Relaxed structures: In0.3125Ga0.6875As/In0.125Ga0.875As on In0.125Al0.875As(001)

Each layer is strained to the substrate's lattice, and an alloy is one quasirandom cell.

A superlattice of the two layers (As48Ga35In13), relaxed in r2SCAN:
96
Lattice="8.0865 0 0 0 8.0865 0 0 0 34.6599" pbc="T T T"
In 0.047 4.084 0.793
In 0.059 8.035 0.779
In 3.989 8.046 0.796
Ga 3.984 4.089 0.855
As 5.982 4.136 2.243
As 6.073 7.993 2.31
As 2.091 4.065 2.41
As 2.018 8.072 2.478
Ga 6.053 6.05 3.745
Ga 2.032 2.036 3.821
In 6.055 2.038 3.768
Ga 2.031 6.054 3.842
As 8.051 6.05 5.18
As 4.078 6.063 5.195
As 0.076 2.029 5.284
As 3.967 2.021 5.298
Ga 4.053 4.074 6.624
Ga 8.076 4.072 6.626
Ga 4.052 8.053 6.624
Ga 8.075 8.052 6.626
As 6.063 4.041 8.038
As 2.023 4.141 7.967
As 2.031 7.985 7.983
As 6.05 0.003 8.054
Ga 2.036 6.052 9.442
Ga 6.052 6.054 9.45
In 2.038 2.03 9.464
Ga 6.048 2.034 9.462
As 0.014 6.067 10.792
As 7.986 2.013 10.91
As 4.031 5.995 10.863
As 4.142 2.107 10.982
In 0.005 4.079 12.449
Ga 4.051 4.089 12.397
In 0.005 8.044 12.465
In 4.05 8.057 12.453
As 2.147 4.038 13.934
As 5.949 4.161 13.904
As 2.033 0.021 14.083
As 6.065 7.972 14.056
Ga 2.077 2.074 15.43
In 6.028 2.069 15.432
Ga 2.064 6.028 15.372
Ga 6.018 6.017 15.466
As 0.033 5.946 16.732
As 0.107 2.15 16.85
As 4 6.056 16.874
As 3.953 2.027 16.99
In 0.045 8.053 18.245
Ga 0.054 4.09 18.303
Ga 3.999 4.08 18.327
Ga 3.989 8.047 18.318
As 6.075 4.143 19.632
As 5.986 7.988 19.691
As 2.02 4.067 19.782
As 2.091 8.074 19.841
In 6.058 2.037 21.142
Ga 2.034 2.037 21.188
Ga 2.032 6.057 21.214
Ga 6.054 6.052 21.154
As 0.081 2.021 22.643
As 4.057 6.054 22.593
As 8.073 6.066 22.576
As 3.965 2.029 22.66
Ga 0.011 4.057 24
Ga 4.035 4.056 24.003
Ga 0.01 8.072 24.002
Ga 4.034 8.071 24.006
As 6.067 0.001 25.391
As 6.056 4.041 25.375
As 2.032 4.056 25.392
As 2.02 8.073 25.408
Ga 2.033 2.031 26.782
Ga 6.053 2.031 26.78
Ga 2.032 6.055 26.783
Ga 6.052 6.054 26.778
As 8.084 2.092 28.144
As 0.008 5.994 28.13
As 4.045 2.013 28.2
As 4.032 6.068 28.185
Ga 4.034 4.05 29.576
Ga 0.013 4.053 29.584
Ga 4.03 8.072 29.602
In 0.014 8.077 29.668
As 6.06 4.117 30.942
As 2.031 4.034 31
As 2.149 0.013 31.146
As 5.939 7.997 31.089
Ga 2.059 6.021 32.442
Ga 2.075 2.07 32.49
In 6.021 2.062 32.521
Ga 6.012 6.009 32.479
As 0.013 6.052 33.768
As 0.113 2.022 33.906
As 4.01 5.944 33.92
As 3.936 2.143 34.059
